Relaxed structures from a DFT study of C at the coincidence interface of Cu(111) with N-terminated TiN(111)

They can include metastable forms and reference structures, such as a clean host or a free molecule. Learned potentials proposed many of the starting structures, and made any amorphous part.

A periodic cell (CCu83N36Ti27), relaxed in r2SCAN with the first 30 atoms held:
147
Lattice="7.5849 4.3791 0 -7.5849 4.3791 0 0 0 22.9093" pbc="T T T"
Ti -0.851 1.461 18.439
Ti -3.37 2.925 18.439
Ti 1.687 2.925 18.439
Ti -5.907 4.39 18.439
Ti -0.851 4.391 18.439
Ti 4.206 4.391 18.439
Ti -3.379 5.839 18.439
Ti 1.677 5.84 18.439
Ti -0.841 7.304 18.439
N -5.062 2.926 19.383
N -0.005 2.925 19.383
N 5.052 2.926 19.383
N -0.005 0.006 19.515
N -2.533 1.466 19.525
N 2.523 1.466 19.525
N -2.533 4.385 19.515
N 2.523 4.385 19.515
N -0.005 5.845 19.525
Cu -1.255 0.756 21.129
Cu -2.557 2.927 21.129
Cu 2.499 2.927 21.129
Cu -6.315 5.093 21.129
Cu -3.784 5.135 21.129
Cu -1.259 5.093 21.129
Cu 1.273 5.135 21.129
Cu 3.798 5.093 21.129
Cu -0.029 7.306 21.129
Cu -5.062 2.926 21.278
Cu -0.005 2.925 21.278
Cu 5.052 2.926 21.278
Cu -1.249 2.166 0.318
Cu 1.296 2.157 0.313
Cu -5.022 4.369 0.318
Cu -2.5 4.356 0.268
Cu 0.033 4.367 0.319
Cu 2.554 4.357 0.269
Cu 5.089 4.368 0.319
Cu -3.779 6.545 0.317
Cu -1.231 6.537 0.31
Cu 1.279 6.547 0.318
Cu 3.824 6.535 0.311
Cu 0.026 8.736 0.269
Cu 0.06 1.405 2.37
Cu -3.726 3.601 2.363
Cu -1.205 3.601 2.371
Cu 1.328 3.601 2.369
Cu 3.846 3.601 2.366
Cu -4.998 5.79 2.386
Cu -2.468 5.784 2.362
Cu 0.059 5.791 2.379
Cu 2.584 5.784 2.367
Cu 5.115 5.791 2.38
Cu -1.201 7.982 2.366
Cu 1.321 7.985 2.367
Cu -2.431 2.843 4.435
Cu 0.094 2.843 4.439
Cu 2.618 2.844 4.44
Cu -6.226 5.037 4.443
Cu -3.694 5.032 4.431
Cu -1.168 5.032 4.431
Cu 1.353 5.035 4.438
Cu 3.883 5.032 4.424
Cu 6.413 5.037 4.438
Cu -2.439 7.222 4.421
Cu 0.094 7.228 4.425
Cu 2.624 7.227 4.421
Cu -1.136 2.085 6.516
Cu 1.391 2.087 6.517
Cu -4.924 4.284 6.499
Cu -2.398 4.276 6.484
Cu 0.13 4.279 6.51
Cu 2.654 4.283 6.484
Cu 5.175 4.271 6.485
Cu -3.672 6.465 6.497
Cu -1.137 6.47 6.476
Cu 1.391 6.484 6.487
Cu 3.916 6.461 6.483
Cu 0.125 8.658 6.485
Cu -3.614 3.511 8.539
Cu -2.373 5.709 8.532
Cu 0.174 5.73 8.549
Cu 2.671 5.711 8.549
Cu -1.101 7.899 8.533
Cu 0.168 1.336 8.579
Cu -1.087 3.522 8.553
Cu 1.432 3.509 8.562
Cu 3.925 3.536 8.557
Cu -4.899 5.708 8.606
Cu 5.208 5.688 8.557
Cu 1.41 7.936 8.563
Cu -2.371 7.168 10.496
Cu 2.694 7.172 10.5
Cu -2.276 2.733 10.591
Cu 2.719 2.763 10.636
Cu -3.58 4.923 10.613
Cu 1.418 4.899 10.603
Cu 6.519 4.934 10.587
Cu -1.069 4.999 10.59
Cu 0.189 7.137 10.623
Cu -6.148 5.004 10.693
Cu 3.956 5.01 10.656
C -0.367 3.148 11.045
N 0.017 2.916 12.216
N -0.012 0.032 12.25
N -2.542 1.492 12.275
N 2.494 1.497 12.264
N -2.56 4.399 12.306
N 2.496 4.377 12.258
N -0.011 5.855 12.278
N -5.081 2.938 12.381
N 5.035 2.94 12.383
Ti 3.343 2.939 13.339
Ti -4.242 4.412 13.324
Ti 5.89 4.411 13.313
Ti -1.701 5.85 13.315
Ti 3.35 5.85 13.307
Ti 0.815 7.323 13.335
Ti 0.847 1.436 13.416
Ti -1.78 2.935 13.422
Ti 0.861 4.46 13.422
N -0.861 1.48 14.653
N -3.392 2.935 14.662
N 1.661 2.939 14.654
N -5.916 4.394 14.655
N -0.859 4.394 14.652
N 4.195 4.399 14.658
N -3.393 5.855 14.666
N 1.673 5.859 14.657
N -0.858 7.319 14.661
Ti -0.024 0.031 15.885
Ti -2.53 1.465 15.884
Ti 2.506 1.488 15.89
Ti -5.073 2.931 15.866
Ti -0.016 2.937 15.898
Ti 5.045 2.936 15.888
Ti -2.529 4.403 15.884
Ti 2.512 4.382 15.888
Ti -0.025 5.844 15.885
N 0.832 1.47 17.118
N -1.699 2.932 17.116
N 3.363 2.931 17.119
N -4.224 4.392 17.111
N 0.832 4.394 17.117
N 5.887 4.39 17.121
N -1.697 5.852 17.12
N 3.361 5.851 17.113
N 0.831 7.311 17.111

A slab (CCu84N36Ti27), relaxed in r2SCAN with the first 30 atoms held:
148
Lattice="7.5849 4.3791 0 -7.5849 4.3791 0 0 0 34.14" pbc="T T F"
Ti -0.851 1.46 12.562
Ti -3.37 2.925 12.562
Ti 1.687 2.925 12.562
Ti -5.908 4.39 12.562
Ti -0.851 4.39 12.562
Ti 4.206 4.39 12.562
Ti -3.38 5.839 12.562
Ti 1.677 5.839 12.562
Ti -0.842 7.304 12.562
N -5.062 2.925 13.506
N -0.005 2.925 13.506
N 5.052 2.925 13.506
N -0.005 0.006 13.638
N -2.534 1.465 13.649
N 2.523 1.465 13.649
N -2.534 4.385 13.638
N 2.523 4.385 13.638
N -0.005 5.844 13.649
Cu -1.256 0.756 15.253
Cu -2.558 2.927 15.253
Cu 2.499 2.927 15.253
Cu -6.316 5.093 15.253
Cu -3.784 5.134 15.253
Cu -1.259 5.093 15.253
Cu 1.273 5.135 15.253
Cu 3.798 5.093 15.253
Cu -0.029 7.306 15.253
Cu -5.062 2.925 15.401
Cu -0.005 2.925 15.401
Cu 5.052 2.925 15.401
C 1.682 2.924 6.158
N -2.537 1.473 6.448
N 2.369 1.735 6.367
N -5.05 2.924 6.45
N 0.309 2.924 6.367
N 2.369 4.114 6.367
N -2.537 4.375 6.448
N 0.01 0.029 6.544
N 5.025 2.924 6.544
N 0.01 5.82 6.544
Ti -1.683 2.925 7.259
Ti -4.219 4.388 7.262
Ti 5.896 4.384 7.337
Ti -1.689 5.844 7.337
Ti 3.365 5.84 7.262
Ti 0.839 7.303 7.338
Ti 0.777 1.356 7.589
Ti 3.492 2.924 7.59
Ti 0.777 4.492 7.59
N -3.374 2.924 8.684
N -0.865 1.484 8.783
N -5.877 4.379 8.785
N -0.866 4.365 8.784
N 4.202 4.411 8.784
N -3.383 5.817 8.784
N 1.708 5.849 8.784
N -0.846 7.304 8.829
N 1.683 2.925 8.896
Ti -2.523 4.399 9.954
Ti 5.062 5.829 9.954
Ti -0.01 5.856 10.023
Ti -2.518 7.303 10.022
Ti 2.506 7.303 9.957
Ti -0.011 8.75 10.023
Ti 2.522 1.468 10.056
Ti 0.001 2.924 10.053
Ti 2.522 4.381 10.055
N 0.836 1.46 11.248
N -1.697 2.924 11.225
N 3.372 2.924 11.247
N -4.214 4.377 11.225
N 0.835 4.388 11.248
N 5.891 4.391 11.248
N -1.694 5.836 11.248
N 3.372 5.85 11.225
N 0.846 7.303 11.248
Cu -0.003 0.011 17.307
Cu -2.531 4.39 17.307
Cu 2.525 4.39 17.306
Cu -3.79 2.19 17.353
Cu -1.28 2.201 17.353
Cu 1.267 2.19 17.353
Cu 3.777 2.201 17.354
Cu -5.053 4.401 17.352
Cu 0.004 4.401 17.353
Cu 5.06 4.401 17.352
Cu -1.261 6.569 17.353
Cu 1.248 6.58 17.354
Cu -2.53 1.476 19.422
Cu -0.003 1.471 19.408
Cu 2.526 1.475 19.422
Cu -6.326 3.668 19.407
Cu -3.79 3.667 19.407
Cu -1.269 3.668 19.407
Cu 1.267 3.666 19.407
Cu 3.787 3.668 19.407
Cu 6.324 3.667 19.407
Cu -2.532 5.85 19.408
Cu 2.525 5.85 19.408
Cu -0.002 5.855 19.422
Cu -1.262 0.75 21.479
Cu 1.264 0.75 21.479
Cu -5.055 2.941 21.47
Cu -2.527 2.941 21.479
Cu 0.001 2.941 21.47
Cu 2.53 2.941 21.479
Cu 5.058 2.941 21.47
Cu -3.79 5.129 21.479
Cu -1.264 5.129 21.479
Cu 1.266 5.13 21.479
Cu 3.792 5.13 21.48
Cu 0.001 7.32 21.479
Cu 0.002 0.024 23.543
Cu -3.791 2.214 23.542
Cu -1.261 2.214 23.541
Cu 1.266 2.214 23.541
Cu 3.796 2.214 23.542
Cu -5.055 4.403 23.542
Cu -2.526 4.403 23.543
Cu 0.002 4.403 23.542
Cu 2.53 4.403 23.543
Cu 5.059 4.403 23.542
Cu -1.263 6.593 23.541
Cu 1.267 6.594 23.541
Cu -2.523 1.488 25.601
Cu 0.006 1.488 25.602
Cu 2.534 1.488 25.601
Cu -6.315 3.678 25.602
Cu -3.787 3.678 25.602
Cu -1.258 3.678 25.602
Cu 1.27 3.678 25.602
Cu 3.798 3.678 25.602
Cu 6.326 3.678 25.602
Cu -2.523 5.867 25.602
Cu 0.006 5.868 25.601
Cu 2.534 5.867 25.602
Cu -1.26 0.759 27.642
Cu 1.269 0.759 27.643
Cu -5.052 2.949 27.643
Cu -2.524 2.949 27.643
Cu 0.005 2.949 27.643
Cu 2.533 2.949 27.643
Cu 5.061 2.949 27.643
Cu -3.788 5.138 27.643
Cu -1.26 5.138 27.642
Cu 1.268 5.138 27.642
Cu 3.797 5.138 27.643
Cu 0.005 7.328 27.643

A slab (CCu84N36Ti27), relaxed in r2SCAN with the first 30 atoms held:
148
Lattice="7.5849 4.3791 0 -7.5849 4.3791 0 0 0 34.14" pbc="T T F"
Ti -0.851 1.46 12.562
Ti -3.37 2.925 12.562
Ti 1.687 2.925 12.562
Ti -5.908 4.39 12.562
Ti -0.851 4.39 12.562
Ti 4.206 4.39 12.562
Ti -3.38 5.839 12.562
Ti 1.677 5.839 12.562
Ti -0.842 7.304 12.562
N -5.062 2.925 13.506
N -0.005 2.925 13.506
N 5.052 2.925 13.506
N -0.005 0.006 13.638
N -2.534 1.465 13.649
N 2.523 1.465 13.649
N -2.534 4.385 13.638
N 2.523 4.385 13.638
N -0.005 5.844 13.649
Cu -1.256 0.756 15.253
Cu -2.558 2.927 15.253
Cu 2.499 2.927 15.253
Cu -6.316 5.093 15.253
Cu -3.784 5.134 15.253
Cu -1.259 5.093 15.253
Cu 1.273 5.135 15.253
Cu 3.798 5.093 15.253
Cu -0.029 7.306 15.253
Cu -5.062 2.925 15.401
Cu -0.005 2.925 15.401
Cu 5.052 2.925 15.401
C 1.31 3.566 5.921
N 0.227 3.01 6.169
N 2.333 4.226 6.168
N 0.01 0.035 6.513
N -2.536 1.47 6.482
N 5.018 2.927 6.514
N -2.496 4.35 6.471
N -5.049 5.821 6.542
N 2.534 7.254 6.473
N 0.015 5.809 6.584
Ti -1.719 2.921 7.333
Ti -4.193 4.34 7.315
Ti 5.898 4.377 7.336
Ti -1.693 5.842 7.327
Ti 3.385 5.867 7.335
Ti 0.841 7.304 7.327
Ti 0.893 1.367 7.452
Ti 3.423 2.827 7.454
Ti 0.768 4.505 7.738
N -3.36 2.899 8.725
N -0.834 1.481 8.784
N 1.679 2.93 8.806
N -5.896 4.377 8.79
N -0.876 4.378 8.811
N 4.187 4.382 8.784
N -3.374 5.83 8.789
N 1.7 5.864 8.812
N -0.85 7.309 8.829
Ti 2.515 1.479 10.033
Ti 0.006 2.901 10.042
Ti 5.061 2.934 10.007
Ti -2.508 4.388 9.971
Ti 2.538 4.364 10.043
Ti 7.567 4.38 10.007
Ti 5.067 5.816 9.987
Ti -0.008 5.851 10.04
Ti 2.508 7.284 9.973
N 0.838 1.455 11.246
N -1.697 2.919 11.23
N 3.374 2.917 11.246
N -4.214 4.376 11.224
N 0.839 4.383 11.246
N 5.896 4.382 11.242
N -1.702 5.838 11.248
N 3.375 5.847 11.23
N 0.848 7.312 11.248
Cu -0.005 0.005 17.307
Cu -2.533 4.383 17.307
Cu 2.523 4.384 17.306
Cu -1.282 2.194 17.352
Cu 1.265 2.184 17.353
Cu 3.775 2.195 17.353
Cu -5.055 4.395 17.352
Cu 0.001 4.395 17.353
Cu 5.058 4.395 17.353
Cu -1.263 6.563 17.353
Cu 1.246 6.574 17.353
Cu 3.793 6.563 17.353
Cu -2.534 1.464 19.422
Cu -0.007 1.459 19.408
Cu 2.523 1.464 19.422
Cu -6.33 3.656 19.407
Cu -3.794 3.655 19.407
Cu -1.273 3.656 19.407
Cu 1.263 3.655 19.407
Cu 3.783 3.657 19.407
Cu 6.32 3.655 19.407
Cu -2.536 5.838 19.407
Cu -0.006 5.844 19.422
Cu 2.521 5.838 19.407
Cu -1.268 0.734 21.478
Cu 1.259 0.733 21.479
Cu -5.061 2.924 21.47
Cu -2.533 2.925 21.478
Cu -0.004 2.924 21.47
Cu 2.524 2.925 21.478
Cu 5.052 2.924 21.47
Cu -3.796 5.113 21.479
Cu -1.27 5.113 21.478
Cu 1.26 5.113 21.478
Cu 3.787 5.113 21.479
Cu -0.004 7.304 21.479
Cu -0.005 0.003 23.543
Cu -3.798 2.194 23.541
Cu -1.268 2.194 23.541
Cu 1.259 2.193 23.541
Cu 3.788 2.194 23.541
Cu -5.061 4.382 23.541
Cu -2.533 4.382 23.543
Cu -0.005 4.382 23.541
Cu 2.523 4.382 23.542
Cu 5.052 4.382 23.541
Cu -1.27 6.572 23.541
Cu 1.26 6.573 23.541
Cu -2.531 1.464 25.6
Cu -0.002 1.464 25.601
Cu 2.526 1.464 25.6
Cu -6.323 3.654 25.601
Cu -3.795 3.654 25.601
Cu -1.267 3.654 25.601
Cu 1.262 3.654 25.601
Cu 3.79 3.654 25.601
Cu 6.318 3.654 25.601
Cu -2.531 5.843 25.601
Cu -0.002 5.844 25.6
Cu 2.526 5.843 25.601
Cu -1.269 0.733 27.642
Cu 1.26 0.733 27.642
Cu -5.061 2.922 27.642
Cu -2.533 2.923 27.642
Cu -0.004 2.923 27.642
Cu 2.524 2.922 27.642
Cu 5.052 2.923 27.642
Cu -3.797 5.112 27.642
Cu -1.268 5.112 27.642
Cu 1.26 5.112 27.642
Cu 3.788 5.112 27.642
Cu -0.004 7.302 27.642

A slab (CCu84N36Ti27), relaxed in r2SCAN with the first 30 atoms held:
148
Lattice="7.5849 4.3791 0 -7.5849 4.3791 0 0 0 34.14" pbc="T T F"
Ti -0.851 1.46 12.562
Ti -3.37 2.925 12.562
Ti 1.687 2.925 12.562
Ti -5.908 4.39 12.562
Ti -0.851 4.39 12.562
Ti 4.206 4.39 12.562
Ti -3.38 5.839 12.562
Ti 1.677 5.839 12.562
Ti -0.842 7.304 12.562
N -5.062 2.925 13.506
N -0.005 2.925 13.506
N 5.052 2.925 13.506
N -0.005 0.006 13.638
N -2.534 1.465 13.649
N 2.523 1.465 13.649
N -2.534 4.385 13.638
N 2.523 4.385 13.638
N -0.005 5.844 13.649
Cu -1.256 0.756 15.253
Cu -2.558 2.927 15.253
Cu 2.499 2.927 15.253
Cu -6.316 5.093 15.253
Cu -3.784 5.134 15.253
Cu -1.259 5.093 15.253
Cu 1.273 5.135 15.253
Cu 3.798 5.093 15.253
Cu -0.029 7.306 15.253
Cu -5.062 2.925 15.401
Cu -0.005 2.925 15.401
Cu 5.052 2.925 15.401
N -0.005 0.006 6.5
N -2.534 1.466 6.5
N 2.523 1.466 6.501
N -5.062 2.925 6.5
N -0.005 2.925 6.501
N 5.051 2.925 6.501
N -2.534 4.385 6.5
N 2.523 4.385 6.501
N -0.005 5.844 6.5
Ti 0.837 1.466 7.308
Ti -1.691 2.925 7.308
Ti 3.366 2.925 7.308
Ti -4.219 4.385 7.308
Ti 0.838 4.385 7.308
Ti 5.894 4.385 7.308
Ti -1.691 5.845 7.308
Ti 3.366 5.845 7.308
Ti 0.838 7.304 7.308
N -0.848 1.464 8.845
N -3.375 2.925 8.845
N 1.681 2.925 8.845
N -5.905 4.385 8.845
N -0.848 4.385 8.845
N 4.208 4.385 8.845
N -3.376 5.844 8.845
N 1.68 5.844 8.845
N -0.847 7.304 8.845
Ti -0.005 0.005 9.991
Ti -2.533 1.464 9.992
Ti 2.523 1.465 9.991
Ti -5.061 2.924 9.993
Ti -0.005 2.924 9.992
Ti 5.052 2.924 9.993
Ti -2.533 4.384 9.991
Ti 2.524 4.384 9.991
Ti -0.005 5.844 9.991
N 0.838 1.465 11.236
N -1.69 2.925 11.236
N 3.366 2.924 11.236
N -4.219 4.384 11.236
N 0.837 4.384 11.236
N 5.894 4.384 11.236
N -1.69 5.844 11.236
N 3.366 5.844 11.236
N 0.838 7.304 11.236
Cu -0.004 0.004 17.308
Cu -2.534 4.384 17.305
Cu 2.524 4.386 17.31
Cu -1.281 2.196 17.354
Cu 1.266 2.186 17.353
Cu 3.776 2.196 17.353
Cu -5.054 4.393 17.354
Cu 0.002 4.397 17.355
Cu 5.061 4.395 17.352
Cu -1.263 6.563 17.353
Cu 1.247 6.574 17.354
Cu 3.792 6.563 17.355
Cu -2.534 1.464 19.42
Cu -0.005 1.462 19.402
Cu 2.523 1.467 19.418
Cu -6.328 3.656 19.41
Cu -3.794 3.655 19.41
Cu -1.274 3.659 19.405
Cu 1.264 3.662 19.409
Cu 3.787 3.658 19.405
Cu 6.322 3.654 19.41
Cu -2.533 5.838 19.407
Cu -0.003 5.847 19.428
Cu 2.521 5.842 19.414
Cu -1.26 0.739 21.471
Cu 1.262 0.741 21.473
Cu -5.061 2.927 21.483
Cu -2.531 2.924 21.476
Cu 0 2.933 21.464
Cu 2.527 2.934 21.473
Cu 5.058 2.924 21.469
Cu -3.797 5.117 21.472
Cu -1.265 5.114 21.482
Cu 1.264 5.123 21.495
Cu 3.79 5.115 21.481
Cu 0.003 7.308 21.492
Cu 0.008 0.012 23.544
Cu -1.264 2.199 23.526
Cu 1.26 2.204 23.531
Cu 3.788 2.199 23.527
Cu -5.071 4.392 23.543
Cu -2.544 4.385 23.527
Cu 5.066 4.385 23.526
Cu -1.259 6.566 23.549
Cu 3.78 6.567 23.549
Cu 0.001 4.388 23.559
Cu 2.521 4.388 23.561
Cu 1.261 6.582 23.586
Cu -2.522 1.468 25.582
Cu -0.005 1.479 25.591
Cu 2.535 1.479 25.591
Cu -3.834 3.649 25.574
Cu 1.265 3.621 25.632
Cu -1.307 3.664 25.57
Cu 3.839 3.663 25.568
Cu -2.533 5.845 25.585
Cu -1.222 8.029 25.573
Cu -6.32 3.704 25.662
Cu 0.024 5.822 25.657
Cu 2.506 5.819 25.655
Cu -2.704 2.902 27.612
Cu -3.776 5.057 27.622
Cu -1.293 5.118 27.643
Cu 3.823 5.121 27.637
Cu 6.306 5.056 27.617
Cu -2.351 7.278 27.611
Cu -0.391 2.9 27.683
Cu 2.922 2.904 27.683
Cu 0.07 7.283 27.665
Cu 2.459 7.286 27.664
Cu 1.269 0.992 27.771
Cu 1.261 4.875 27.822
C 1.265 2.936 28.356

A slab (CCu83N36Ti27), relaxed in r2SCAN with the first 30 atoms held:
147
Lattice="7.5849 4.3791 0 -7.5849 4.3791 0 0 0 34.14" pbc="T T F"
Ti -0.851 1.46 12.562
Ti -3.37 2.925 12.562
Ti 1.687 2.925 12.562
Ti -5.908 4.39 12.562
Ti -0.851 4.39 12.562
Ti 4.206 4.39 12.562
Ti -3.38 5.839 12.562
Ti 1.677 5.839 12.562
Ti -0.842 7.304 12.562
N -5.062 2.925 13.506
N -0.005 2.925 13.506
N 5.052 2.925 13.506
N -0.005 0.006 13.638
N -2.534 1.465 13.649
N 2.523 1.465 13.649
N -2.534 4.385 13.638
N 2.523 4.385 13.638
N -0.005 5.844 13.649
Cu -1.256 0.756 15.253
Cu -2.558 2.927 15.253
Cu 2.499 2.927 15.253
Cu -6.316 5.093 15.253
Cu -3.784 5.134 15.253
Cu -1.259 5.093 15.253
Cu 1.273 5.135 15.253
Cu 3.798 5.093 15.253
Cu -0.029 7.306 15.253
Cu -5.062 2.925 15.401
Cu -0.005 2.925 15.401
Cu 5.052 2.925 15.401
C -0.007 2.918 5.035
N -0.005 2.925 6.231
N 0.009 0.033 6.521
N -2.517 1.492 6.521
N 2.492 1.467 6.521
N -5.062 2.925 6.487
N 5.051 2.925 6.508
N -2.516 4.359 6.521
N 2.492 4.383 6.521
N 0.009 5.817 6.521
Ti 3.369 2.925 7.333
Ti -4.222 4.379 7.319
Ti 5.893 4.382 7.333
Ti -1.692 5.847 7.333
Ti 3.363 5.85 7.319
Ti 0.844 7.304 7.319
Ti 0.892 1.372 7.447
Ti -1.799 2.925 7.447
Ti 0.891 4.478 7.447
N -0.84 1.479 8.813
N -3.372 2.925 8.794
N 1.665 2.925 8.813
N -5.907 4.389 8.794
N -0.84 4.372 8.813
N 4.208 4.386 8.831
N -3.377 5.843 8.831
N 1.678 5.841 8.794
N -0.846 7.304 8.831
Ti 2.533 1.477 10.017
Ti -5.061 2.925 9.986
Ti -0.005 2.924 10.002
Ti 5.052 2.924 9.993
Ti -2.527 4.399 10.017
Ti 2.533 4.372 10.016
Ti 7.564 4.383 10.017
Ti -0.02 5.846 10.017
Ti 5.058 5.83 10.017
N 0.839 1.463 11.236
N -1.693 2.924 11.236
N 3.368 2.924 11.244
N -4.221 4.381 11.233
N 0.839 4.386 11.236
N 5.894 4.382 11.244
N -1.691 5.845 11.244
N 3.365 5.847 11.234
N 0.842 7.303 11.233
Cu -0.006 0.006 17.307
Cu -2.534 4.384 17.307
Cu 2.522 4.384 17.308
Cu -1.282 2.196 17.354
Cu 1.264 2.184 17.354
Cu 3.774 2.195 17.352
Cu -5.055 4.395 17.352
Cu 0.001 4.395 17.353
Cu 5.058 4.395 17.353
Cu -1.264 6.564 17.353
Cu 1.245 6.575 17.352
Cu 3.792 6.563 17.353
Cu -2.535 1.465 19.422
Cu -0.007 1.462 19.41
Cu 2.522 1.465 19.423
Cu -6.329 3.66 19.407
Cu -3.793 3.656 19.406
Cu -1.272 3.657 19.41
Cu 1.262 3.656 19.41
Cu 3.782 3.657 19.406
Cu 6.319 3.657 19.406
Cu -2.534 5.839 19.407
Cu -0.006 5.845 19.423
Cu 2.519 5.84 19.407
Cu -1.269 0.738 21.48
Cu 1.26 0.738 21.481
Cu -5.061 2.926 21.467
Cu -2.532 2.925 21.48
Cu -0.004 2.926 21.478
Cu 2.523 2.925 21.48
Cu 5.052 2.926 21.467
Cu -3.793 5.113 21.475
Cu -1.268 5.115 21.481
Cu 1.259 5.115 21.48
Cu 3.784 5.113 21.476
Cu -0.004 7.309 21.475
Cu -0.004 0.015 23.542
Cu -3.797 2.193 23.536
Cu 3.791 2.193 23.536
Cu -5.057 4.387 23.537
Cu -2.525 4.382 23.542
Cu 2.518 4.382 23.542
Cu 5.049 4.387 23.536
Cu -1.265 6.579 23.537
Cu 1.258 6.579 23.537
Cu -1.264 2.199 23.551
Cu 1.258 2.198 23.551
Cu -0.004 4.384 23.551
Cu -2.522 1.473 25.596
Cu -0.002 1.491 25.638
Cu 2.517 1.472 25.597
Cu -1.246 3.645 25.638
Cu 1.241 3.645 25.635
Cu -6.327 3.658 25.588
Cu -3.793 3.657 25.587
Cu 3.787 3.658 25.587
Cu 6.319 3.659 25.587
Cu -2.531 5.843 25.588
Cu -0.004 5.837 25.597
Cu 2.525 5.843 25.587
Cu -5.062 2.926 27.642
Cu -2.557 2.924 27.608
Cu 2.547 2.924 27.607
Cu 5.051 2.926 27.642
Cu -6.312 5.095 27.61
Cu -3.795 5.114 27.636
Cu -1.28 5.137 27.609
Cu 1.269 5.137 27.607
Cu 3.785 5.114 27.634
Cu 6.303 5.095 27.607
Cu -0.005 7.308 27.636

A slab (CCu83N36Ti27), relaxed in r2SCAN with the first 30 atoms held:
147
Lattice="7.5849 4.3791 0 -7.5849 4.3791 0 0 0 34.14" pbc="T T F"
Ti -0.851 1.46 12.562
Ti -3.37 2.925 12.562
Ti 1.687 2.925 12.562
Ti -5.908 4.39 12.562
Ti -0.851 4.39 12.562
Ti 4.206 4.39 12.562
Ti -3.38 5.839 12.562
Ti 1.677 5.839 12.562
Ti -0.842 7.304 12.562
N -5.062 2.925 13.506
N -0.005 2.925 13.506
N 5.052 2.925 13.506
N -0.005 0.006 13.638
N -2.534 1.465 13.649
N 2.523 1.465 13.649
N -2.534 4.385 13.638
N 2.523 4.385 13.638
N -0.005 5.844 13.649
Cu -1.256 0.756 15.253
Cu -2.558 2.927 15.253
Cu 2.499 2.927 15.253
Cu -6.316 5.093 15.253
Cu -3.784 5.134 15.253
Cu -1.259 5.093 15.253
Cu 1.273 5.135 15.253
Cu 3.798 5.093 15.253
Cu -0.029 7.306 15.253
Cu -5.062 2.925 15.401
Cu -0.005 2.925 15.401
Cu 5.052 2.925 15.401
N -0.005 0.006 6.501
N -2.533 1.465 6.501
N 2.523 1.466 6.501
N -5.062 2.925 6.501
N -0.005 2.925 6.501
N 5.051 2.925 6.501
N -2.533 4.385 6.501
N 2.523 4.385 6.501
N -0.005 5.845 6.501
Ti 0.838 1.466 7.309
Ti -1.691 2.925 7.309
Ti 3.366 2.925 7.309
Ti -4.219 4.385 7.309
Ti 0.837 4.385 7.309
Ti 5.894 4.385 7.309
Ti -1.691 5.845 7.309
Ti 3.366 5.845 7.309
Ti 0.838 7.304 7.309
N -0.848 1.465 8.846
N -3.375 2.925 8.846
N 1.681 2.925 8.846
N -5.905 4.385 8.846
N -0.848 4.385 8.846
N 4.208 4.385 8.846
N -3.377 5.844 8.846
N 1.68 5.844 8.846
N -0.847 7.304 8.846
Ti -0.005 0.005 9.992
Ti -2.533 1.464 9.992
Ti 2.523 1.464 9.992
Ti -5.061 2.924 9.993
Ti -0.005 2.924 9.993
Ti 5.052 2.924 9.994
Ti -2.533 4.384 9.992
Ti 2.524 4.384 9.992
Ti -0.005 5.844 9.992
N 0.838 1.465 11.236
N -1.69 2.925 11.236
N 3.366 2.925 11.236
N -4.219 4.384 11.236
N 0.838 4.384 11.236
N 5.895 4.384 11.236
N -1.69 5.844 11.236
N 3.367 5.844 11.237
N 0.838 7.304 11.236
Cu -0.005 0.006 17.306
Cu -2.532 4.383 17.307
Cu 2.523 4.383 17.309
Cu -1.28 2.196 17.355
Cu 1.266 2.183 17.354
Cu 3.775 2.193 17.355
Cu -5.054 4.393 17.356
Cu 0.003 4.396 17.353
Cu 5.059 4.396 17.352
Cu -1.265 6.562 17.355
Cu 1.245 6.575 17.354
Cu 3.794 6.563 17.352
Cu -2.531 1.466 19.42
Cu -0.001 1.461 19.41
Cu 2.524 1.461 19.426
Cu -6.331 3.659 19.41
Cu -3.791 3.653 19.407
Cu -1.269 3.658 19.409
Cu 1.263 3.655 19.407
Cu 3.786 3.655 19.404
Cu 6.321 3.657 19.404
Cu -2.534 5.834 19.411
Cu -0.008 5.845 19.424
Cu 2.52 5.841 19.403
Cu -1.258 0.739 21.471
Cu 1.264 0.734 21.495
Cu -5.06 2.928 21.469
Cu -2.524 2.927 21.478
Cu 0.005 2.927 21.48
Cu 2.528 2.922 21.472
Cu 5.059 2.92 21.464
Cu -3.792 5.105 21.485
Cu -1.264 5.111 21.492
Cu 1.258 5.12 21.473
Cu 3.79 5.116 21.464
Cu -0.007 7.309 21.481
Cu -3.795 2.198 23.527
Cu -1.261 2.193 23.542
Cu 2.512 4.39 23.506
Cu 5.06 4.384 23.514
Cu 7.572 4.383 23.55
Cu -3.793 6.562 23.529
Cu 1.251 6.582 23.539
Cu 1.267 2.194 23.566
Cu -5.062 4.386 23.564
Cu -2.527 4.378 23.552
Cu 0.013 4.377 23.57
Cu -1.269 6.567 23.556
Cu 3.775 3.683 25.504
Cu -2.526 1.482 25.586
Cu -0.005 1.454 25.606
Cu -3.799 3.649 25.608
Cu 6.276 3.642 25.618
Cu -1.24 3.658 25.604
Cu -2.543 5.83 25.607
Cu 0.002 5.837 25.627
Cu 2.514 5.872 25.564
Cu 1.24 8.037 25.61
Cu 2.535 1.467 25.667
Cu 1.315 3.615 25.681
C 2.724 3.754 27.191
Cu -0.049 2.905 27.646
Cu 4.704 2.941 27.603
Cu -6.383 5.065 27.64
Cu 6.286 5.107 27.644
Cu -1.306 5.158 27.649
Cu -2.52 2.956 27.657
Cu -3.825 5.035 27.655
Cu 1.286 5.062 27.675
Cu 3.81 5.252 27.675
Cu -0.08 7.283 27.656
Cu 2.469 7.313 27.656
